Relaxed structures from a DFT study of the gas-phase reaction Si(OCH3)3(CH2CH2CH3) + SiH3NHSiH3 → Si(OCH3)2(N(SiH3)2)(CH2CH2CH3) + CH3OH; second reactant: a molecular model of an imide bridge, surface modeled: silicon nitride

They can include metastable forms and fragments. Learned potentials proposed many of the starting structures.

A free molecule (5 C, 19 H, 1 N, 2 O and 3 Si atoms, singlet), relaxed in ωB97X-D3(BJ):
30
pbc="F F F"
C 2.743 -0.365 0.866
H 1.9 -1.036 1.089
H 2.89 0.285 1.745
H 3.646 -0.985 0.756
C 2.483 0.467 -0.39
H 3.379 1.069 -0.621
H 2.347 -0.209 -1.251
C 1.263 1.393 -0.271
H 1.155 2.009 -1.179
H 1.407 2.111 0.557
Si -0.353 0.519 -0.004
O -1.511 1.625 -0.374
C -2.888 1.291 -0.312
H -3.475 2.175 -0.602
H -3.183 0.988 0.707
H -3.13 0.465 -1.002
O -0.575 -0.039 1.531
C -0.536 0.799 2.67
H -1.111 1.728 2.51
H -0.976 0.257 3.521
H 0.503 1.067 2.927
N -0.525 -0.93 -0.912
Si -0.983 -2.403 -0.121
H -1.116 -3.419 -1.205
H 0.043 -2.88 0.839
H -2.291 -2.29 0.571
Si -0.324 -0.932 -2.626
H 0.702 -1.922 -3.048
H 0.111 0.425 -3.046
H -1.595 -1.264 -3.326

The reactants' complex (6 C, 23 H, 1 N, 3 O and 3 Si atoms, singlet), relaxed in ωB97X-D3(BJ):
36
pbc="F F F"
C 2.486 -0.503 0.625
H 3.232 -1.178 0.178
H 1.528 -1.043 0.656
H 2.796 -0.303 1.665
C 2.371 0.796 -0.17
H 3.364 1.271 -0.238
H 2.079 0.557 -1.208
C 1.371 1.8 0.43
H 1.622 2.01 1.485
H 1.446 2.774 -0.085
Si -0.409 1.295 0.327
O -0.822 0.778 -1.18
C -0.663 1.604 -2.322
H -1.071 1.073 -3.195
H 0.402 1.824 -2.513
H -1.203 2.559 -2.204
O -0.837 -0.006 1.229
C -0.676 -0.029 2.638
H -0.991 0.924 3.098
H -1.298 -0.84 3.045
H 0.375 -0.226 2.91
O -1.28 2.616 0.759
C -2.699 2.584 0.811
H -3.058 1.817 1.517
H -3.057 3.569 1.145
H -3.13 2.368 -0.181
Si 0.561 -2.733 -2.274
H 0.838 -4.184 -2.116
H -0.049 -2.487 -3.611
H 1.863 -2.005 -2.262
N -0.49 -2.245 -1.009
H -0.771 -1.269 -1.038
Si -0.868 -3.079 0.444
H 0.077 -2.822 1.569
H -2.232 -2.728 0.918
H -0.807 -4.538 0.156
